Relaxed surfaces of Ti2WIn (P4/mmm)

Miller indices refer to the conventional cell with roughly a = 3.3 Å, c = 6.5 Å. A slab's termination, or an adsorbate's site, needn't be the most stable one. Unless it was free, the lattice is the bulk crystal's, which may come from another functional.

A (001) slab with In beyond the crystal's formula (In3Ti4W2), relaxed in r2SCAN:
9
Lattice="3.2923 0 0 0 3.2923 0 0 0 27.5845" pbc="T T F"
In 1.646 1.646 7.387
Ti 0 0 9.118
W 1.646 1.646 10.58
Ti 0 0 11.99
In 1.646 1.646 13.792
Ti 0 0 15.595
W 1.646 1.646 17.005
Ti 0 0 18.466
In 1.646 1.646 20.197

A (001) slab with In3 beyond the crystal's formula (In4Ti2W), relaxed in r2SCAN:
7
Lattice="3.2923 0 0 0 3.2923 0 0 0 24.7429" pbc="T T F"
In 0 0 6.805
In 1.646 1.646 9.144
Ti 0 0 10.964
W 1.646 1.646 12.371
Ti 0 0 13.779
In 1.646 1.646 15.599
In 0 0 17.937

A (001) slab with In3Ti2 beyond the crystal's formula (In4Ti4W), relaxed in r2SCAN:
9
Lattice="3.2923 0 0 0 3.2923 0 0 0 27.5845" pbc="T T F"
In 1.646 1.646 7.108
Ti 0 0 8.791
In 1.646 1.646 10.607
Ti 0 0 12.377
W 1.646 1.646 13.792
Ti 0 0 15.207
In 1.646 1.646 16.977
Ti 0 0 18.793
In 1.646 1.646 20.476

A (001) slab with Ti2 beyond the crystal's formula (In4Ti10W4), relaxed in r2SCAN:
18
Lattice="4.6559 0 0 0 4.6559 0 0 0 27.5845" pbc="T T F"
In 0 2.328 7.437
Ti 2.328 0 7.528
Ti 0 0 9.125
Ti 2.328 2.328 9.125
W 2.328 0 10.471
W 0 2.328 10.657
Ti 0 0 11.986
Ti 2.328 2.328 11.986
In 2.328 0 13.792
In 0 2.328 13.792
Ti 0 0 15.598
Ti 2.328 2.328 15.598
W 0 2.328 16.928
W 2.328 0 17.113
Ti 0 0 18.459
Ti 2.328 2.328 18.459
Ti 2.328 0 20.056
In 0 2.328 20.148
